Relaxed point defects in Zr2CN (R-3m)

Each is one defect in a periodic cell, named by the atoms that it adds and removes. Nearby atoms may have rearranged, and its site needn't be the most stable one. Unless it was free, the lattice is the bulk crystal's, which may come from another functional.

Mo in place of one Zr atom (C16MoN16Zr31), relaxed in r2SCAN:
64
Lattice="6.576 -3.7966 -5.3725 0 7.5933 -5.3725 6.576 3.7966 5.3725" pbc="T T T"
C 6.576 3.797 -10.733
Zr 6.576 1.922 -9.395
Zr 4.952 4.734 -9.395
Zr 8.2 4.734 -9.395
N 6.576 0.018 -8.06
N 3.304 5.686 -8.06
N 9.848 5.686 -8.06
Zr 6.576 -1.899 -6.696
Zr 4.935 0.977 -6.723
Zr 8.217 0.977 -6.723
Zr 3.314 3.785 -6.723
Zr 9.838 3.785 -6.723
Zr 1.643 6.644 -6.696
Zr 4.955 6.627 -6.723
Zr 8.197 6.627 -6.723
Zr 11.509 6.644 -6.696
Mo 6.576 3.797 -6.489
C 3.297 1.904 -5.38
C 6.576 1.915 -5.379
C 9.855 1.904 -5.38
C 4.947 4.737 -5.379
C 8.205 4.737 -5.379
C 6.576 7.583 -5.38
Zr 6.576 0.056 -4.083
Zr 4.941 2.853 -4.061
Zr 8.211 2.853 -4.061
Zr 3.337 5.667 -4.083
Zr 6.576 5.685 -4.061
Zr 9.815 5.667 -4.083
N 6.576 -1.875 -2.695
N 4.927 0.947 -2.677
N 8.225 0.947 -2.677
N 1.646 0.95 -2.687
N 11.506 0.95 -2.687
N 3.284 3.793 -2.677
N 6.576 3.797 -2.694
N 9.868 3.793 -2.677
N 1.664 6.633 -2.695
N 4.933 6.65 -2.677
N 8.219 6.65 -2.677
N 11.488 6.633 -2.695
N 6.576 9.489 -2.687
Zr 3.286 1.897 -1.33
Zr 6.576 1.899 -1.32
Zr 9.866 1.897 -1.33
Zr 4.933 4.745 -1.32
Zr 8.219 4.745 -1.32
Zr 6.576 7.596 -1.33
C 3.29 0.001 -0.002
C 9.862 0.001 -0.002
C 1.646 2.848 -0.002
C 4.931 2.847 0
C 8.221 2.847 0
C 11.506 2.848 -0.002
C 6.576 5.696 0
C 4.932 8.54 -0.002
C 8.22 8.54 -0.002
Zr 4.927 0.95 1.329
Zr 8.225 0.95 1.329
Zr 3.286 3.792 1.329
Zr 6.576 3.797 1.335
Zr 9.866 3.792 1.329
Zr 4.935 6.648 1.329
Zr 8.217 6.648 1.329
